Relaxed structures: amorphous In39Si26Sn26Ga9 oxide

A learned potential made each cell by melting and quenching, and DFT then relaxed it at 0 K.

A cell of the glass, with its volume free (Ga4In14O63Si9Sn9), relaxed in r2SCAN+rVV10:
99
Lattice="10.7489 0 0 0 10.7489 0 0 0 10.7489" pbc="T T T"
O 2.874 3.805 0.094
In 3.769 8.354 0.058
O 6.308 0.393 0.166
O 10.459 3.712 0.176
O 3.032 6.407 0.231
Si 4.387 3.125 0.262
O 8.388 8.346 0.365
In 8.347 10.442 0.357
O 1.561 1.463 0.597
O 5.351 4.342 0.701
O 6.453 6.537 1.223
O 10.668 6.672 1.264
O 4.232 1.913 1.357
O 2.576 9.584 1.433
Sn 0.741 10.545 1.35
O 9.641 0.713 1.607
Ga 10.387 4.783 1.621
In 7.092 3.921 1.78
Sn 5.722 0.719 2.042
O 4.444 8.078 2.092
In 4.554 5.897 2.246
In 2.283 2.65 2.311
O 10.544 9.07 2.298
O 7.326 10.12 2.305
In 7.14 8.058 2.415
O 8.87 4.507 2.598
O 1.037 4.313 2.717
Si 10.425 7.544 2.702
O 6.972 2.044 2.839
O 3.792 3.997 2.777
Si 3.475 9.263 2.801
O 1.386 0.871 3.109
O 4.466 10.508 3.146
O 8.893 7.247 3.243
In 8.57 0.685 3.506
O 6.236 5.06 3.52
O 0.689 6.978 3.781
O 2.589 8.9 4.039
O 3.485 6.141 4.276
O 6.366 8.203 4.282
O 10.138 2.089 4.389
Sn 1.527 5.319 4.447
In 8.241 5.522 4.364
Si 0.537 0.882 4.488
In 4.567 4.22 4.716
O 10.277 10.346 4.661
O 6.939 0.108 4.943
O 2.401 3.553 4.971
Si 6.253 9.382 5.342
O 10.29 5.004 5.385
O 7.819 3.688 5.549
In 3.159 7.874 5.717
O 1.476 0.93 5.765
O 4.499 2.352 5.842
O 4.752 9.529 5.953
Sn 9.723 3.163 6.116
Ga 0.03 9.32 6.15
O 9.62 7.953 6.206
In 6.451 1.687 6.281
O 1.854 6.124 6.319
O 7.721 6.308 6.321
Sn 2.567 2.347 6.576
O 5.341 4.926 6.55
O 8.825 1.427 6.72
O 7.11 8.897 6.71
O 1.714 9.034 6.759
Si 8.235 7.727 6.971
O 0.776 3.415 7.113
Ga 7.252 4.669 7.187
O 4.434 7.332 7.388
Sn 0.387 5.528 7.503
O 10.387 10.387 7.732
Si 4.891 5.851 7.8
O 5.805 0.534 7.913
O 6.979 2.972 7.896
O 9.253 4.513 7.907
Si 9.373 0.836 8.143
In 5.139 9.346 8.065
O 2.265 1.458 8.358
O 6.32 5.739 8.639
O 0.388 7.196 8.63
O 8.373 7.71 8.594
In 1.574 10.11 8.566
O 3.772 5.15 8.719
O 10.012 2.052 8.988
O 8.175 0.305 9.105
O 1.321 4.848 9.241
O 3.383 9.533 9.219
Sn 6.505 1.717 9.383
O 4.729 2.536 9.584
In 1.134 2.652 9.702
Ga 9.04 3.886 9.747
O 5.669 8.303 9.846
Si 2.733 5.212 9.942
Sn 7.094 6.93 10.092
Sn 10.043 7.557 10.194
O 8.756 5.76 10.326
O 0.273 9.492 10.324
O 7.655 2.977 10.595

A cell of the glass, with its volume free (Ga2In14O64Si10Sn10), relaxed in r2SCAN+rVV10:
100
Lattice="10.9449 0 0 0 10.9449 0 0 0 10.9449" pbc="T T T"
O 5.791 3.022 0
Sn 9.588 7.199 0.301
O 0.49 8.153 0.696
Si 6.324 6.594 0.815
O 4.718 0.519 0.936
O 0.324 2.629 0.932
O 3.439 2.842 0.892
Si 0.477 0.968 1.081
Si 4.914 2.16 1.076
O 8.497 3.684 1.149
Si 1.959 7.517 1.137
O 2.886 8.83 1.325
Si 8.728 10.298 1.263
O 10.209 0.007 1.494
O 8.901 8.674 1.628
O 6.209 7.948 1.677
O 6.47 5.316 1.885
O 7.582 0.042 2.091
Si 8.029 4.759 2.201
O 8.955 6.121 2.187
O 1.601 0.923 2.272
O 2.047 6.5 2.385
In 3.316 10.477 2.407
O 5.709 2.408 2.502
In 1.009 2.845 3.134
O 3.511 4.565 3.226
Si 5.684 8.076 3.217
O 4.457 7.052 3.4
O 5.208 9.607 3.435
In 6.208 0.546 3.462
O 10 2.268 3.482
Si 3.129 6.114 3.545
Sn 8.976 7.739 3.522
O 0.078 7.763 3.547
In 5.459 4.126 3.647
O 7.702 4.079 3.644
O 4.089 0.987 3.854
O 6.973 7.601 4.132
O 9.083 9.577 4.325
O 2.26 10.241 4.369
O 0.715 4.358 4.545
In 0.339 9.579 4.671
O 1.829 1.909 4.928
Sn 8.836 2.836 4.893
Si 2.933 0.675 4.975
O 7.588 1.125 5.037
O 2.493 6.386 5.003
O 9.283 6.361 4.978
Sn 0.464 6.367 5.131
O 5.577 5.176 5.348
O 10.446 0.153 5.891
In 7.339 6.213 5.942
Sn 8.506 10.554 6.023
O 0.428 8.104 6.146
O 8.047 4.116 6.231
Sn 1.266 3.335 6.331
O 3.558 0.503 6.429
O 10.203 2.769 6.518
O 3.222 3.553 6.739
O 0.505 5.232 6.966
In 4.414 5.338 7.041
O 8.136 8.903 7.008
O 5.934 2.349 7.144
Ga 4.16 1.991 7.276
O 5.952 6.863 7.439
Ga 10.781 0.781 7.622
Sn 9.447 4.456 7.619
O 8.796 6.353 7.677
In 10.108 8.226 7.746
O 8.824 0.593 7.933
O 1.299 1.875 7.866
O 3.037 6.325 8.203
O 0.064 10.095 8.41
O 5.136 4.47 8.837
In 7.312 7.679 8.791
Sn 6.407 2.967 8.968
O 10.856 3.988 8.985
O 0.674 7.505 8.966
O 4.06 1.537 9.113
O 8.224 3.814 9.157
Sn 1.281 5.688 9.207
In 4.055 7.666 9.384
O 6.828 1.022 9.521
O 3.217 9.553 9.463
Si 8.427 0.644 9.552
O 9.155 8.208 9.62
O 5.795 8.844 9.608
In 2.169 2.081 9.804
O 2.319 4.1 9.76
In 1.229 9.362 9.893
In 4.965 10.708 9.855
O 9.547 1.658 10.123
O 8.427 10.363 10.607
O 1.247 0.444 10.684
Sn 9.8 3.586 10.661
In 4.087 4.544 10.669
O 7.599 6.549 10.782
O 2.46 6.662 10.77
O 10.594 5.517 10.898
O 4.972 6.367 10.934

A cell of the glass, with its volume free (Ga4In14O63Si9Sn9), relaxed in r2SCAN+rVV10:
99
Lattice="10.6986 0 0 0 10.6986 0 0 0 10.6986" pbc="T T T"
Si 2.946 2.033 0.029
O 8.484 1.229 0.183
O 9.763 5.632 0.207
Ga 5.209 9.08 0.209
In 8.219 9.841 0.202
O 4.333 7.399 0.263
Si 10.237 7.131 0.522
O 1.996 8.951 0.591
O 2.47 3.434 0.726
Sn 0.543 4.23 0.734
O 6.795 5.927 0.876
O 5.509 3.407 1.126
O 6.79 8.677 1.071
O 10.603 2.356 1.316
O 9.228 8.147 1.294
O 3.653 1.405 1.402
Sn 2.807 7.057 1.448
O 8.096 3.724 1.509
Si 6.67 4.467 1.598
O 0.697 7.13 1.715
O 4.366 9.638 1.716
In 0.457 9.681 2.048
Sn 8.727 1.953 2.159
Si 3.586 0.098 2.385
In 3.806 3.488 2.526
O 3.629 5.528 2.524
In 7.397 7.283 2.466
O 6.938 1.152 2.646
O 0.563 4.72 2.694
O 9.611 0.206 2.81
O 2.059 10.651 2.937
O 6.331 4.989 3.12
O 2.982 7.893 3.267
In 10.6 6.541 3.631
O 2.332 2.566 3.829
O 8.628 6.197 3.835
O 4.194 0.5 3.884
O 9.077 2.939 3.934
O 0.263 8.784 3.915
In 0.395 3.172 4.111
O 6.036 7.745 4.13
O 8.135 8.996 4.182
O 4.991 2.981 4.291
In 4.429 6.453 4.278
Sn 6.055 1.229 4.359
In 7.723 4.428 4.6
Ga 2.064 8.278 4.825
Sn 9.641 10.155 4.76
Sn 2.373 0.883 4.897
Si 6.809 8.809 5.095
O 0.361 0.918 5.165
O 1.077 6.764 5.246
O 3.615 4.82 5.428
O 6.116 10.245 5.423
O 7.075 2.425 5.608
Si 4.924 3.874 5.732
O 6.131 4.97 5.828
O 0.646 4.025 5.946
O 3.58 7.575 5.872
O 2.232 9.807 5.875
O 8.694 0.556 6.163
In 1.983 5.538 6.556
O 7.145 8.354 6.647
O 10.075 8.958 6.553
Si 8.03 1.869 6.84
O 2.212 1.529 6.939
O 4.727 2.833 6.916
In 0.638 10.525 7.23
O 8.871 3.214 7.286
O 9.852 5.977 7.626
O 4.513 10.541 7.626
In 0.497 2.946 7.66
Sn 8.873 7.746 7.701
In 3.553 8.583 7.672
Ga 3.845 1.575 7.845
O 7.064 1.275 8.045
Sn 6.432 10.006 8.138
O 2.561 6.771 8.266
O 10.33 1.178 8.375
O 2.015 4.296 8.366
O 1.785 9.491 8.654
O 8.258 9.332 8.844
Sn 8.769 4.732 8.872
O 7.708 6.525 8.878
O 5.348 8.392 8.908
Si 2.772 5.461 9.247
O 4.301 5.049 9.388
O 7.076 3.971 9.514
O 4.162 2.041 9.623
O 10.358 3.519 9.636
In 5.839 6.282 9.745
O 0.04 7.852 9.831
Si 1.019 9.176 10.023
O 1.689 1.334 10.063
In 6.385 2.13 10.133
O 6.106 10.652 10.125
Ga 10.435 1.488 10.243
O 1.928 5.768 10.656
O 10.579 10.234 10.666

A cell of the glass, with its volume free (Ga3In15O65Si9Sn10), relaxed in r2SCAN+rVV10:
102
Lattice="10.9357 0 0 0 10.9357 0 0 0 10.9357" pbc="T T T"
O 1.055 9.571 0.021
O 10.015 3.74 0.165
O 4.09 9.287 0.238
O 3.629 6.19 0.421
O 6.35 8.006 0.744
Ga 2.576 10.289 0.793
Si 6.224 1.834 0.955
O 7.623 2.657 0.981
O 8.451 10.319 0.977
O 2.314 2.754 1.145
Sn 2.437 4.791 1.219
In 0.71 7.885 1.318
O 5.872 0.304 1.39
O 9.598 7.647 1.417
O 8.256 5.581 1.468
Sn 4.448 7.697 1.515
O 9.993 1.624 1.62
O 5.193 2.91 1.66
In 6.256 4.752 1.783
Sn 9.216 3.557 2.006
O 0.96 5.826 2.065
O 2.624 8.347 2.24
In 6.907 9.489 2.167
Ga 9.598 10.93 2.332
O 2.739 0.167 2.471
Si 8.827 6.781 2.505
In 3.505 2.135 2.74
O 10.891 9.565 2.672
O 5.171 6.209 2.752
O 2.82 4.217 3.182
O 7.648 7.645 3.214
O 5.135 8.883 3.173
O 7.732 3.97 3.318
O 10.683 3.549 3.474
O 8.132 10.513 3.584
O 9.667 6.025 3.697
Sn 1.091 4.953 3.952
In 3.364 9.756 3.971
O 10.77 0.597 4.084
O 4.828 1.409 4.089
Si 0.124 9.962 4.239
In 5.914 7.295 4.51
Sn 8.428 4.869 5.013
O 1.6 6.511 5.033
O 1.426 9.392 4.98
O 9.787 9.242 5.073
Si 8.255 10.017 5.174
In 10.779 2.211 5.28
O 4.697 5.673 5.475
Si 4.527 1.505 5.675
O 9.012 3.083 5.65
O 1.353 3.643 5.658
O 6.634 3.745 5.699
O 4.145 8.569 5.744
O 7.052 9.047 5.7
O 3.274 0.418 5.803
O 7.349 6.364 5.84
In 0.145 7.609 5.982
O 8.461 0.368 6.088
O 4.162 3.07 6.074
Si 5.215 4.334 6.27
O 9.838 5.812 6.281
In 3.179 6.749 6.511
O 5.812 1.093 6.576
Sn 7.567 2.053 6.62
O 10.725 1.343 7.112
In 2.866 9.827 7.171
Si 1.614 3.844 7.29
Sn 8.544 6.739 7.519
O 1.651 8.107 7.508
In 5.787 8.732 7.509
O 2.705 4.99 7.589
O 9.959 8.192 7.596
O 5.517 4.722 7.815
O 2.131 2.299 7.943
O 0.219 4.08 8.012
O 4.272 7.341 8.211
Si 0.831 1.193 8.259
O 4.581 10.194 8.316
O 7.935 2.807 8.359
O 1.275 10.556 8.366
O 7.083 7.547 8.529
Sn 0.323 8.735 9.155
In 4.143 5.614 9.313
O 8.905 5.8 9.253
In 6.372 3.546 9.363
O 9.197 0.636 9.719
In 10.826 5.15 9.717
O 6.972 10.027 9.697
O 0.692 1.707 9.826
O 4.244 3.586 9.831
O 9.364 8.923 9.917
Sn 2.623 2.536 10.105
O 0.644 7.049 10.197
Sn 5.149 10.699 10.174
O 5.955 1.647 10.273
O 1.823 4.476 10.259
Si 8.488 10.232 10.259
O 3.3 0.676 10.49
In 7.669 6.892 10.54
O 6.22 5.245 10.605
Ga 9.975 1.923 10.688

A cell of the glass, with its volume free (Ga3In13O62Si10Sn9), relaxed in r2SCAN+rVV10:
97
Lattice="10.6781 0 0 0 10.6781 0 0 0 10.6781" pbc="T T T"
O 7.836 5.614 0.03
O 4.626 5.963 0.011
O 1.357 6.131 0.102
Sn 9.386 9.556 0.135
In 4.163 1.942 0.209
O 6.036 0.98 0.293
Si 8.999 4.471 0.38
O 8.067 3.139 0.513
In 1.04 1.166 0.828
O 2.388 3.215 0.831
O 9.715 0.77 0.979
O 5.293 3.486 1.112
O 7.652 10.018 1.44
Sn 7.796 1.392 1.475
O 9.826 4.806 1.697
O 10.014 8.637 1.926
In 0.482 6.21 2.136
O 1.795 10.274 2.247
O 3.541 1.491 2.383
O 0.802 2.218 2.677
Ga 2.542 3.142 2.718
Si 5.61 3.511 2.7
O 7.723 7.035 2.689
O 4.445 9.643 2.851
O 6.391 2.083 3
O 6.77 4.605 2.959
Sn 8.276 8.866 2.995
Si 3.223 10.671 2.967
O 1.805 7.39 3.081
O 8.863 1.351 3.326
O 1.706 4.73 3.402
O 5.205 6.708 3.409
O 4.207 3.882 3.457
Si 6.689 6.125 3.518
Si 10.379 1.791 3.818
In 0.802 9.164 3.787
In 3.313 6.126 3.963
O 7.105 9.965 4.177
O 0.36 0.545 4.649
O 9.465 8.707 4.64
O 2.955 10.608 4.626
O 10.062 3.111 4.686
In 5.008 9.329 4.803
In 7.341 1.541 4.851
O 10.092 5.842 4.989
O 7.189 6.03 5.1
Sn 0.808 4.377 5.289
O 4.044 7.411 5.545
O 2.062 2.807 5.625
O 5.555 0.604 5.697
O 1.273 8.247 5.656
Ga 1.934 0.931 5.841
O 7.511 3.484 5.923
Ga 8.676 4.99 5.918
O 2.399 5.436 6.059
In 7.966 9.495 6.098
In 10.203 7.527 6.394
O 6.213 8.557 6.361
O 8.484 0.796 6.469
In 5.756 6.584 6.586
O 5.16 4.508 6.701
Sn 2.584 7.426 6.933
O 10.232 4.273 7.025
Si 5.071 0.916 7.22
O 3.504 1.395 7.216
Si 6.475 3.625 7.193
O 0.984 0.346 7.323
In 3.27 3.58 7.262
O 8.572 6.456 7.264
O 3.172 9.259 7.454
O 5.982 2.188 7.642
O 9.365 9.092 7.585
Sn 9.709 0.456 8.057
O 0.922 6.897 8.081
O 5.394 10.502 8.325
O 7.226 4.328 8.415
O 3.689 6.613 8.448
Si 10.654 3.731 8.507
O 1.609 3.953 8.601
O 6.183 6.787 8.7
O 10.201 2.231 8.79
Sn 2.095 10.133 8.816
Sn 8.228 6.84 9.164
O 4.256 3.511 9.291
O 8.232 0.126 9.484
Si 4.788 7.155 9.569
O 9.921 4.604 9.693
Si 0.923 7.28 9.685
O 0.194 10.36 9.662
O 1.945 8.476 9.941
Sn 6.377 9.967 9.932
O 10.015 7.584 10.008
In 6.087 4.448 10.146
O 2.633 0.756 10.198
In 2.822 4.793 10.201
O 7.697 8.433 10.199
O 4.883 8.634 10.165

A cell of the glass, with its volume free (Ga4In14O63Si9Sn9), relaxed in r2SCAN+rVV10:
99
Lattice="10.7535 0 0 0 10.7535 0 0 0 10.7535" pbc="T T T"
O 0.926 4.937 0.094
In 7.094 4.988 0.118
O 1.486 0.026 0.195
O 0.993 8.024 0.153
O 3.653 2.89 0.293
In 5.442 10.176 0.312
O 0.057 2.335 0.368
Si 4.609 6.629 0.369
O 6.21 6.971 0.41
O 8.578 3.467 0.524
Sn 10.274 0.37 0.733
Ga 7.344 2.065 0.918
In 1.925 1.953 1.07
O 3.701 9.415 1.1
In 9.971 4.928 1.206
In 7.963 7.658 1.425
O 9.787 9.152 1.401
O 5.786 1.105 1.469
O 6.903 9.43 1.6
Si 0.346 8.202 1.677
O 8.57 0.965 1.846
O 6.262 3.591 1.788
O 3.911 6.768 1.819
Ga 4.737 2.571 1.863
O 8.062 5.609 2.028
O 0.083 6.75 2.355
O 0.515 0.928 2.516
O 1.352 9.049 2.616
O 3.257 2.05 2.787
O 0.133 4.09 2.869
Sn 3.32 8.482 2.874
Sn 7.744 10.299 3.203
O 8.265 8.32 3.482
In 10.068 2.299 3.558
In 7.117 4.468 3.66
O 2.841 4.598 3.713
Sn 1.152 5.595 3.753
O 2.437 7.091 4.103
O 4.879 8.223 4.092
O 3.197 10.197 4.165
In 1.166 10.677 4.209
O 8.291 2.944 4.328
O 6.567 6.38 4.271
O 9.202 0.34 4.385
Ga 2.889 2.911 4.419
O 5.218 3.98 4.546
In 4.364 6.079 4.548
O 6.364 0.023 4.596
Si 7.853 7.284 4.687
O 9.074 6.162 4.775
O 1.148 2.056 4.85
Sn 4.749 9.767 5.413
O 0.456 4.989 5.593
In 7.968 1.419 5.777
Si 10.112 6.104 6.04
O 7.897 8.14 6.018
O 0.139 7.511 6.094
O 0.567 10.042 6.062
O 3.248 2.967 6.223
O 6.986 4.738 6.545
O 2.677 8.374 6.486
Sn 5.124 3.832 6.623
O 4.237 5.718 6.635
Si 1.124 8.64 6.709
O 6.311 2.142 6.783
In 1.142 2.516 6.939
O 5.358 8.514 6.873
O 4.365 0.263 6.983
O 9.746 1.772 7.155
O 7.672 10.639 7.29
O 9.254 5.92 7.41
Si 7.695 5.44 7.789
Sn 7.144 8.609 7.806
In 9.883 10.488 7.813
In 3.887 7.389 7.871
O 1.965 1.026 8.103
Si 3.353 0.263 8.3
O 0.673 8.914 8.278
Sn 6.174 0.941 8.385
O 6.857 6.693 8.401
O 0.31 3.683 8.505
O 0.988 6.257 8.547
O 5.055 3.402 8.636
O 8.955 8.686 8.663
O 3.181 9.491 8.856
O 2.743 4.409 9.023
O 7.951 4.417 9.022
In 9.315 2.648 9.323
Si 1.196 4.819 9.288
Sn 10.374 7.466 9.305
O 6.267 9.769 9.251
O 4.402 0.883 9.44
O 9.525 0.509 9.679
O 7.222 1.84 9.807
Si 4.043 3.863 9.778
O 3.737 7.307 9.943
Ga 2.408 9.225 10.48
O 4.836 5.046 10.613
O 9.208 6.637 10.694
